Relaxed structures: Fm-3m Ag(111) on P63/mmc MoSe2(0001)

9 cells of Ag(111) on 7 of MoSe2(0001), with [1-10] along [5-4-10]; the film is strained by +1.1% and +1.1% in the plane and −0.7% along its normal. The learned potential PET-MAD placed the film on the substrate, for up to three pairs of terminations. DFT then relaxed up to 6 Å on each side of the interface, with the rest of the substrate held and the rest of the film rigid, and the same atoms of each slab alone.

The interface (Ag45Mo28Se56), relaxed in r2SCAN+rVV10:
129
Lattice="-1.655 8.5995 0 -6.6199 -5.733 0 0 0 50.4" pbc="T T F"
Se -6.615 -1.911 7.677
Se -3.305 -1.911 7.677
Se -4.96 0.955 7.677
Se -1.65 0.955 7.677
Se -6.615 3.822 7.677
Se -3.305 3.822 7.677
Se -1.65 6.688 7.677
Mo -6.617 -3.823 9.332
Mo -4.962 -0.956 9.332
Mo -1.652 -0.956 9.332
Mo -6.617 1.91 9.332
Mo -3.307 1.91 9.332
Mo -4.962 4.777 9.332
Mo -1.652 4.777 9.332
Se -6.617 -1.912 10.981
Se -3.307 -1.912 10.981
Se -4.962 0.954 10.981
Se -1.653 0.954 10.981
Se -6.617 3.821 10.981
Se -3.308 3.821 10.981
Se -1.653 6.687 10.981
Se -6.62 -3.822 14.266
Se -4.965 -0.955 14.266
Se -1.655 -0.956 14.266
Se -6.62 1.911 14.266
Se -3.31 1.911 14.266
Se -4.965 4.777 14.266
Se -1.655 4.777 14.266
Mo -6.62 -1.911 15.925
Mo -3.31 -1.911 15.925
Mo -4.965 0.956 15.925
Mo -1.655 0.955 15.925
Mo -6.62 3.822 15.925
Mo -3.31 3.822 15.925
Mo -1.655 6.689 15.925
Se -6.62 -3.822 17.584
Se -4.965 -0.955 17.584
Se -1.655 -0.956 17.584
Se -6.62 1.911 17.584
Se -3.31 1.911 17.584
Se -4.965 4.777 17.584
Se -1.655 4.777 17.584
Se -6.62 -1.911 20.829
Se -3.31 -1.911 20.829
Se -4.965 0.956 20.829
Se -1.655 0.955 20.829
Se -6.62 3.822 20.829
Se -3.31 3.822 20.829
Se -1.655 6.689 20.829
Mo -6.62 -3.822 22.488
Mo -4.965 -0.955 22.488
Mo -1.655 -0.956 22.488
Mo -6.62 1.911 22.488
Mo -3.31 1.911 22.488
Mo -4.965 4.777 22.488
Mo -1.655 4.777 22.488
Se -6.62 -1.911 24.147
Se -3.31 -1.911 24.147
Se -4.965 0.956 24.147
Se -1.655 0.955 24.147
Se -6.62 3.822 24.147
Se -3.31 3.822 24.147
Se -1.655 6.689 24.147
Se -6.619 -3.834 27.39
Se -4.965 -0.961 27.39
Se -1.655 -0.966 27.391
Se -6.622 1.904 27.399
Se -3.317 1.904 27.39
Se -4.969 4.771 27.39
Se -1.652 4.774 27.391
Mo -6.619 -1.924 29.045
Mo -3.313 -1.92 29.047
Mo -1.661 0.945 29.044
Mo -3.309 3.817 29.044
Mo -4.967 0.945 29.053
Mo -6.62 3.814 29.053
Mo -1.658 6.679 29.055
Se -6.629 -3.835 30.709
Se -4.969 -0.974 30.723
Se -1.671 -0.954 30.721
Se -6.622 1.906 30.727
Se -3.312 1.914 30.705
Se -4.955 4.777 30.722
Se -1.65 4.764 30.71
Ag -4.937 -2.32 33.439
Ag -2.702 -0.442 33.431
Ag -5.5 0.506 33.448
Ag -0.491 1.51 33.429
Ag -3.279 2.396 33.43
Ag -1.115 4.366 33.429
Ag -3.857 5.287 33.437
Ag -1.624 7.233 33.449
Ag -6.025 3.376 33.451
Ag -6.594 -2.648 35.742
Ag -4.373 -0.747 35.749
Ag -2.166 1.156 35.74
Ag -2.739 4.012 35.741
Ag -3.283 6.878 35.75
Ag -7.149 0.201 35.751
Ag -4.934 2.11 35.752
Ag -7.698 3.077 35.753
Ag -5.497 4.983 35.752
Ag -5.5 -3.965 38.058
Ag -3.293 -2.054 38.058
Ag -6.051 -1.099 38.058
Ag -1.087 -0.143 38.058
Ag -3.845 0.812 38.058
Ag -6.603 1.768 38.058
Ag -1.638 2.723 38.058
Ag -4.396 3.679 38.058
Ag -2.19 5.59 38.058
Ag -4.947 -2.376 40.388
Ag -2.74 -0.465 40.388
Ag -5.499 0.49 40.388
Ag -0.534 1.446 40.388
Ag -3.292 2.401 40.388
Ag -6.05 3.357 40.388
Ag -1.085 4.312 40.388
Ag -3.844 5.268 40.388
Ag -1.637 7.179 40.388
Ag -6.602 -2.692 42.726
Ag -4.396 -0.781 42.726
Ag -7.154 0.175 42.726
Ag -2.189 1.13 42.726
Ag -4.947 2.086 42.726
Ag -7.706 3.041 42.726
Ag -2.741 3.997 42.726
Ag -5.499 4.952 42.726
Ag -3.292 6.863 42.726

The strained slab of Fm-3m Ag(111) alone (Ag45), relaxed in r2SCAN+rVV10:
45
Lattice="-1.655 8.5995 0 -6.6199 -5.733 0 0 0 22.4" pbc="T T F"
Ag -4.941 -2.347 6.537
Ag -2.732 -0.436 6.539
Ag -5.491 0.516 6.539
Ag -0.525 1.473 6.538
Ag -3.288 2.431 6.537
Ag -6.039 3.384 6.537
Ag -1.082 4.338 6.537
Ag -3.838 5.299 6.537
Ag -1.628 7.207 6.536
Ag -6.591 -2.666 8.874
Ag -4.384 -0.758 8.874
Ag -7.144 0.2 8.874
Ag -2.181 1.155 8.874
Ag -4.939 2.111 8.875
Ag -7.697 3.067 8.874
Ag -2.731 4.021 8.875
Ag -5.489 4.976 8.874
Ag -3.281 6.886 8.874
Ag -5.489 -3.944 11.197
Ag -3.283 -2.033 11.197
Ag -6.041 -1.077 11.197
Ag -1.076 -0.122 11.197
Ag -3.834 0.834 11.197
Ag -6.593 1.789 11.197
Ag -1.628 2.745 11.197
Ag -4.386 3.7 11.197
Ag -2.179 5.611 11.197
Ag -4.937 -2.355 13.527
Ag -2.73 -0.444 13.527
Ag -5.488 0.512 13.527
Ag -0.523 1.467 13.527
Ag -3.282 2.423 13.527
Ag -6.04 3.378 13.527
Ag -1.075 4.334 13.527
Ag -3.833 5.289 13.527
Ag -1.627 7.2 13.527
Ag -6.592 -2.671 15.864
Ag -4.385 -0.76 15.864
Ag -7.144 0.196 15.864
Ag -2.179 1.151 15.864
Ag -4.937 2.107 15.864
Ag -7.695 3.062 15.864
Ag -2.73 4.018 15.864
Ag -5.489 4.973 15.864
Ag -3.282 6.884 15.864
